Relaxed structures from a DFT study of the (40-41) twin boundary in WC-type WC

They can include metastable forms and reference structures, such as a clean host or a free molecule. Learned potentials proposed many of the starting structures, and made any amorphous part.

One form of the boundary (38 C and 38 W atoms), relaxed in r2SCAN:
76
Lattice="2.9127 0 0 -1.4563 11.6199 0 0 0 23.7698" pbc="T T T"
C 1.456 1.075 0.159
W 1.456 8.352 0.32
C 0 9.91 0.79
W 1.456 5.589 0.979
C 0 7.153 1.484
W 1.456 2.83 1.558
W 1.456 0.039 2.069
C 0 4.392 2.124
C 0 1.631 2.598
W 0 8.908 2.781
C 1.456 10.434 3.239
W 0 6.131 3.448
C 1.456 7.733 3.933
W 0 3.366 4.119
W 0 0.564 4.414
C 1.456 4.911 4.715
C 1.456 2.038 5.055
W 1.456 9.522 5.293
C 0 11.143 5.741
W 1.456 6.772 5.805
C 0 8.367 6.389
W 0 1.736 6.74
C 1.456 0.103 7.111
W 0 4.452 7.221
C 1.456 2.93 7.788
W 0 7.095 8.079
C 1.456 5.539 8.44
W 0 9.883 8.406
C 1.456 8.372 9.03
W 1.456 1.041 9.074
C 1.456 11.066 9.562
W 1.456 3.825 9.743
C 0 2.252 10.223
W 1.456 6.571 10.427
C 0 5.005 10.906
W 1.456 9.356 10.94
W 0 0.503 11.531
C 0 7.792 11.511
C 0 10.545 12.044
W 0 3.268 12.205
C 1.456 1.71 12.675
W 0 6.031 12.864
C 1.456 4.467 13.369
W 0 8.79 13.443
C 1.456 7.228 14.008
W 0 11.581 13.954
C 1.456 9.989 14.483
W 1.456 2.712 14.666
C 0 1.186 15.124
W 1.456 5.489 15.333
C 0 3.887 15.817
W 1.456 8.254 16.003
W 1.456 11.056 16.299
C 0 6.709 16.6
C 0 9.582 16.94
W 0 2.098 17.178
C 1.456 0.477 17.626
W 0 4.847 17.69
C 1.456 3.253 18.274
W 1.456 9.884 18.625
C 0 11.517 18.996
W 1.456 7.167 19.106
C 0 8.689 19.673
W 1.456 4.525 19.964
W 1.456 1.737 20.291
C 0 6.081 20.325
C 0 3.248 20.915
W 0 10.579 20.959
C 0 0.554 21.447
W 0 7.795 21.628
C 1.456 9.368 22.107
W 0 5.049 22.312
W 0 2.264 22.825
C 1.456 6.615 22.791
C 1.456 3.828 23.396
W 1.456 11.117 23.416

One form of the boundary (40 C and 40 W atoms), relaxed in r2SCAN:
80
Lattice="2.9127 0 0 -1.4563 11.6199 0 0 0 24.9195" pbc="T T T"
C 1.456 0.16 0.326
W 1.456 7.48 0.386
C 0 9.042 0.91
W 1.456 4.704 1.009
C 0 6.286 1.509
W 1.456 1.926 1.653
C 0 3.491 2.142
W 0 10.777 2.272
C 0 0.712 2.777
W 0 8.034 2.874
W 0 5.242 3.421
C 1.456 9.563 3.446
C 1.456 6.848 3.94
W 0 2.49 4.095
C 1.456 4.007 4.607
W 1.456 11.335 4.724
C 1.456 1.305 5.183
W 1.456 8.49 5.432
W 1.456 5.749 5.744
C 0 10.072 5.927
C 0 7.141 6.473
W 1.456 3.069 6.635
W 1.456 0.35 7.1
C 0 9.851 7.344
C 0 1.768 7.743
W 0 5.346 7.991
C 1.456 3.867 8.506
W 0 8.078 8.512
C 1.456 6.551 9.083
W 0 10.721 9.308
W 1.456 1.911 9.634
C 1.456 9.188 9.726
C 0 0.373 10.3
W 1.456 4.707 10.391
C 0 3.105 10.855
W 1.456 7.475 11.023
C 0 5.902 11.524
W 1.456 10.233 11.698
W 0 1.392 12.227
C 0 8.667 12.172
W 0 4.14 12.845
C 0 11.46 12.786
C 1.456 2.578 13.37
W 0 6.916 13.469
C 1.456 5.334 13.968
W 0 9.693 14.113
C 1.456 8.129 14.601
W 1.456 0.843 14.732
C 1.456 10.908 15.236
W 1.456 3.586 15.334
C 0 2.057 15.906
W 1.456 6.378 15.881
C 0 4.772 16.4
W 1.456 9.13 16.555
C 0 7.613 17.067
W 0 0.285 17.183
C 0 10.315 17.643
W 0 3.13 17.892
W 0 5.871 18.203
C 1.456 1.548 18.387
C 1.456 4.479 18.933
W 0 8.551 19.095
W 0 11.27 19.56
C 1.456 1.769 19.804
C 1.456 9.852 20.202
W 1.456 6.274 20.45
W 1.456 3.542 20.972
C 0 7.753 20.966
C 0 5.069 21.542
W 1.456 0.899 21.768
W 0 9.709 22.094
C 0 2.432 22.186
C 1.456 11.247 22.76
W 0 6.913 22.851
C 1.456 8.515 23.315
W 0 4.145 23.482
C 1.456 5.718 23.983
W 0 1.386 24.158
C 1.456 2.953 24.632
W 1.456 10.228 24.687

One form of the boundary (40 C and 40 W atoms), relaxed in r2SCAN:
80
Lattice="2.9127 0 0 -1.4563 11.6199 0 0 0 25.1347" pbc="T T T"
C 1.456 0.817 0.276
W 1.456 8.077 0.316
C 0 9.652 0.829
W 1.456 5.317 0.971
C 0 6.871 1.452
W 1.456 2.582 1.647
C 0 4.124 2.149
W 0 11.419 2.189
W 0 8.605 2.744
C 0 1.409 2.757
C 1.456 10.188 3.248
W 0 5.839 3.438
C 1.456 7.371 3.888
W 0 3.152 4.223
W 0 0.35 4.609
C 1.456 4.748 4.583
W 1.456 9.07 5.086
C 1.456 1.897 5.356
C 0 10.667 5.514
W 1.456 6.376 6.02
C 0 7.985 6.386
W 1.456 10.751 7.086
W 0 1.863 7.198
C 0 9.117 7.364
W 0 4.642 7.919
C 1.456 0.398 7.974
C 1.456 3.084 8.343
W 0 7.378 8.632
C 1.456 5.808 9.074
W 0 10.125 9.328
W 1.456 1.341 9.835
C 1.456 8.553 9.792
W 1.456 4.087 10.402
C 1.456 11.382 10.393
C 0 2.526 10.933
W 1.456 6.83 11.083
C 0 5.272 11.559
W 1.456 9.601 11.74
C 0 8.042 12.235
W 0 0.764 12.305
C 0 10.803 12.843
W 0 3.543 12.883
C 1.456 1.968 13.396
W 0 6.303 13.538
C 1.456 4.749 14.02
W 0 9.038 14.214
C 1.456 7.496 14.717
W 1.456 0.201 14.757
W 1.456 3.015 15.311
C 1.456 10.211 15.325
C 0 1.431 15.816
W 1.456 5.781 16.005
C 0 4.249 16.456
W 1.456 8.468 16.79
C 0 6.871 17.15
W 1.456 11.27 17.177
W 0 2.55 17.653
C 0 9.723 17.923
C 1.456 0.952 18.081
W 0 5.244 18.587
C 1.456 3.635 18.953
W 0 0.869 19.653
W 1.456 9.757 19.765
C 1.456 2.503 19.932
W 1.456 6.978 20.486
C 0 11.222 20.542
C 0 8.536 20.911
W 1.456 4.242 21.199
C 0 5.812 21.641
W 1.456 1.495 21.895
C 0 3.067 22.359
W 0 10.279 22.402
C 0 0.238 22.96
W 0 7.533 22.969
C 1.456 9.094 23.501
W 0 4.79 23.651
C 1.456 6.348 24.126
W 0 2.018 24.307
C 1.456 3.578 24.802
W 1.456 10.855 24.872

One form of the boundary (82 C and 82 W atoms), relaxed in r2SCAN:
164
Lattice="5.8253 0 0 1.4563 11.6199 0 0 0 26.0302" pbc="T T T"
W 2.223 0.83 0.006
W 5.136 0.83 0.009
C 0.772 2.406 0.515
C 3.679 2.41 0.512
W 3.676 9.685 0.663
W 6.591 9.686 0.665
C 2.225 11.245 1.148
C 5.133 11.239 1.144
W 3.676 6.94 1.336
W 6.59 6.941 1.338
C 2.219 8.491 1.833
C 5.132 8.489 1.833
W 0.773 4.163 1.879
W 3.677 4.167 1.877
W 0.78 1.366 2.436
W 3.676 1.366 2.422
C 5.127 5.769 2.45
C 2.215 5.75 2.472
C 5.147 2.936 2.911
C 2.231 2.934 2.951
W 2.223 10.222 3.134
W 5.131 10.222 3.127
C 5.133 0.145 3.566
C 2.23 0.181 3.607
W 2.206 7.503 3.89
W 5.118 7.512 3.892
W 2.213 4.686 4.348
W 5.138 4.697 4.295
C 3.674 9.118 4.269
C 6.587 9.113 4.258
W 5.132 1.86 4.76
W 2.274 1.904 4.863
C 3.637 6.25 5.001
C 6.591 6.237 5.007
C 3.718 3.411 5.165
C 0.782 3.311 5.317
W 3.68 10.819 5.626
W 6.585 10.806 5.624
C 3.703 0.708 5.98
C 0.766 0.8 6.007
C 0.656 2.196 6.535
W 4.906 3.606 6.783
W 2.129 6.242 6.816
W 5.055 6.285 6.81
C 0.656 4.848 7.536
W 2.145 9.05 7.485
W 5.052 9.064 7.477
C 3.538 4.862 7.593
C 3.601 7.524 7.928
C 6.514 7.519 7.923
W 3.618 0.238 8.049
W 0.699 0.18 8.099
C 3.608 10.284 8.604
C 6.516 10.287 8.6
W 0.719 3.037 8.804
W 3.586 3.036 8.892
C 2.156 1.437 9.174
C 5.074 1.439 9.204
W 3.58 5.82 9.409
W 6.508 5.809 9.39
C 2.124 4.245 9.938
W 3.601 8.562 9.947
W 6.513 8.561 9.945
C 5.063 4.232 9.957
C 2.138 7.013 10.493
C 5.058 7.002 10.488
W 3.604 11.321 10.567
W 6.515 11.325 10.567
C 2.143 9.759 11.082
C 5.057 9.758 11.077
W 2.145 2.473 11.24
W 5.071 2.475 11.224
C 0.695 0.907 11.706
C 3.605 0.908 11.704
W 2.142 5.244 11.87
W 5.06 5.243 11.865
C 0.692 3.682 12.38
C 3.602 3.682 12.376
W 2.145 8.011 12.434
W 5.058 8.011 12.428
C 3.602 6.439 12.973
C 6.515 6.439 12.975
W 2.145 10.79 13.024
W 5.059 10.79 13.021
C 3.603 9.21 13.527
C 6.51 9.214 13.531
W 0.691 1.934 13.68
W 3.606 1.935 13.678
C 2.149 0.381 14.159
C 5.057 0.375 14.163
W 0.692 4.679 14.353
W 3.606 4.68 14.351
C 2.15 3.131 14.848
C 5.062 3.129 14.848
W 3.604 7.453 14.892
W 6.508 7.457 14.894
W 3.606 10.254 15.438
C 2.155 5.851 15.465
C 5.066 5.87 15.487
W 6.501 10.254 15.452
C 2.134 8.684 15.927
C 5.051 8.686 15.966
W 2.15 1.398 16.142
W 5.059 1.398 16.149
C 5.052 11.439 16.622
C 2.149 11.475 16.581
W 2.163 4.108 16.907
W 5.076 4.117 16.905
C 0.694 2.507 17.273
C 3.607 2.502 17.284
W 2.144 6.923 17.31
W 5.069 6.934 17.364
W 2.15 9.76 17.775
W 5.007 9.716 17.878
C 0.691 5.383 18.023
C 3.645 5.37 18.016
C 3.564 8.209 18.18
C 6.499 8.309 18.332
W 0.697 0.814 18.639
W 3.602 0.801 18.641
C 6.516 10.82 19.022
C 3.579 10.912 18.996
C 6.625 9.424 19.551
W 2.227 5.335 19.825
W 5.152 5.378 19.831
W 2.376 8.014 19.798
W 2.23 2.556 20.493
W 5.137 2.57 20.501
C 3.744 6.758 20.608
C 6.625 6.772 20.551
C 0.768 4.101 20.938
C 3.681 4.096 20.943
W 3.664 11.382 21.064
W 6.583 11.44 21.114
C 0.766 1.333 21.615
C 3.674 1.336 21.619
W 6.562 8.583 21.819
W 3.696 8.584 21.907
C 2.208 10.181 22.219
C 5.126 10.183 22.189
W 0.774 5.811 22.405
W 3.702 5.8 22.424
W 0.769 3.059 22.96
W 3.681 3.058 22.963
C 2.219 7.388 22.972
C 5.158 7.375 22.953
C 2.223 4.618 23.503
C 5.144 4.607 23.509
W 0.766 0.295 23.582
W 3.677 0.299 23.583
C 2.225 1.862 24.092
C 5.138 1.861 24.098
W 2.211 9.145 24.239
W 5.137 9.147 24.255
C 3.676 10.712 24.719
C 6.586 10.713 24.721
W 2.222 6.377 24.88
W 5.139 6.376 24.885
W 2.224 3.609 25.443
W 5.137 3.609 25.449
C 3.68 7.938 25.391
C 6.59 7.938 25.395
C 0.766 5.181 25.99
C 3.679 5.181 25.988

The cleaved cell (40 C and 40 W atoms, net moment 0.8 μB), relaxed in r2SCAN:
80
Lattice="2.9127 0 0 -1.4563 11.6199 0 0 0 37.9194" pbc="T T F"
W -1.398 11.238 6.819
C 0.059 9.83 7.268
W 0.059 2.431 7.353
C 1.515 0.923 7.817
W 0.059 5.253 7.928
C 1.515 3.694 8.379
W 0.059 8.076 8.48
C 1.515 6.494 8.94
W 0.059 10.822 9.168
C 1.515 9.221 9.649
W 1.515 1.96 9.757
C 0.059 0.404 10.285
W 1.515 4.734 10.332
C 0.059 3.169 10.872
W 1.515 7.498 10.947
C 0.059 5.93 11.459
W 1.515 10.261 11.605
C 0.058 8.697 12.094
W 0.058 1.416 12.222
C 0.058 11.473 12.736
W 0.058 4.178 12.81
C 1.515 2.616 13.346
W 0.058 6.949 13.403
C 1.515 5.374 13.918
W 0.058 9.721 14.048
C 1.515 8.162 14.539
W 1.515 0.867 14.693
C 1.515 10.931 15.185
W 1.515 3.619 15.293
W 1.514 6.413 15.826
C 0.058 2.089 15.866
C 0.058 4.808 16.352
W 1.514 9.161 16.499
C 0.058 7.644 17.012
W 0.058 0.313 17.136
C 0.058 10.344 17.593
W 0.058 3.162 17.848
W 0.058 5.904 18.154
C 1.514 1.579 18.338
C 1.514 4.514 18.885
W 0.057 8.584 19.044
W 0.058 11.303 19.509
C 1.513 1.804 19.753
C 1.514 9.884 20.149
W 1.513 6.305 20.4
W 1.513 3.574 20.925
C 0.057 7.784 20.916
C 0.057 5.101 21.494
W 1.513 0.931 21.723
W 0.057 9.738 22.041
C 0.056 2.465 22.137
C -1.4 11.28 22.706
W 0.057 6.944 22.801
C 1.513 8.547 23.26
W 0.056 4.176 23.438
C 1.513 5.749 23.933
W 0.056 1.421 24.112
C 1.513 2.986 24.586
W 1.513 10.261 24.631
C 1.513 0.201 25.189
W 1.513 7.506 25.252
C 0.056 9.077 25.76
W 1.513 4.733 25.885
C 0.056 6.313 26.378
W 1.512 1.969 26.539
C 0.056 3.533 27.039
W 0.056 10.816 27.122
C 0.056 0.762 27.643
W 0.056 8.052 27.721
C 1.512 9.606 28.241
W 0.056 5.266 28.316
C 1.512 6.842 28.831
W 0.056 2.528 29.031
C 1.512 4.141 29.51
W -1.4 11.372 29.596
C 1.512 1.282 29.88
W 1.512 8.624 30.198
C 0.056 10.091 30.513
W 1.512 5.886 30.694
C 0.056 7.22 31.1

The cleaved cell (40 C and 40 W atoms), relaxed in r2SCAN:
80
Lattice="2.9127 0 0 -1.4563 11.6199 0 0 0 37.9194" pbc="T T F"
W 0.021 5.145 6.832
C 1.477 9.514 6.942
C 1.477 3.706 7.287
W 0.021 7.944 7.348
C 1.477 6.397 7.8
W 0.021 10.787 7.953
W 1.477 1.964 8.516
C 1.477 9.203 8.481
C 0.021 0.433 8.969
W 1.477 4.701 9.179
C 0.021 3.114 9.688
W 1.477 7.459 9.761
C 0.021 5.914 10.296
W 1.477 10.272 10.37
C 0.021 8.69 10.891
W 0.021 1.398 10.996
C 0.021 11.456 11.51
W 0.021 4.149 11.636
C 1.477 2.588 12.15
W 0.021 6.934 12.218
C 1.477 5.355 12.735
W 0.021 9.707 12.839
C 1.477 8.149 13.342
W 1.477 0.848 13.486
C 1.477 10.913 13.976
W 1.477 3.596 14.101
W 1.477 6.394 14.636
C 0.021 2.062 14.663
C 0.021 4.787 15.16
W 1.477 9.144 15.299
C 0.021 7.627 15.817
W 0.021 0.294 15.934
C 0.021 10.324 16.391
W 0.021 3.141 16.648
W 0.021 5.884 16.959
C 1.477 1.559 17.14
C 1.477 4.492 17.69
W 0.021 8.562 17.847
W 0.021 11.279 18.311
C 1.477 1.779 18.557
C 1.477 9.861 18.952
W 1.477 6.283 19.206
W 1.477 3.552 19.728
C 0.021 7.761 19.72
C 0.021 5.079 20.301
W 1.477 0.909 20.519
W 0.021 9.716 20.843
C 0.021 2.444 20.94
C 1.477 11.256 21.507
W 0.021 6.922 21.608
C 1.477 8.521 22.067
W 0.021 4.157 22.244
C 1.477 5.727 22.746
W 0.021 1.398 22.906
C 1.477 2.968 23.388
W 1.477 10.233 23.428
C 1.477 0.173 23.985
W 1.477 7.481 24.067
C 0.021 9.044 24.573
W 1.477 4.717 24.703
C 0.021 6.288 25.206
W 1.477 1.943 25.322
C 0.021 3.517 25.829
W 0.021 10.784 25.912
C 0.021 0.736 26.426
W 0.021 8.027 26.549
C 1.477 9.57 27.068
W 0.021 5.252 27.157
C 1.477 6.821 27.671
W 0.021 2.502 27.763
C 1.477 4.074 28.34
W 1.477 11.329 28.34
C 1.477 1.284 28.857
W 1.477 8.598 29.048
C 0.021 10.183 29.51
W 1.477 5.863 29.592
C 0.021 7.242 29.937
W 1.477 2.959 30.208
W 1.477 0.299 30.726
C 0.021 1.768 31.088
